Relaxed crystal structures

Cu2GeO4 (I41/amd), relaxed in PBEsol:
{"group": "I4_1/amd", "origin": 2, "cell": {"a": 5.539, "c": 9.944}, "sites": [["Ge", "4a", 0, 0.75, 0.125], ["Cu", "8d", 0, 0, 0.5], ["O", "16h", 0, 0.4897, 0.2308]]}
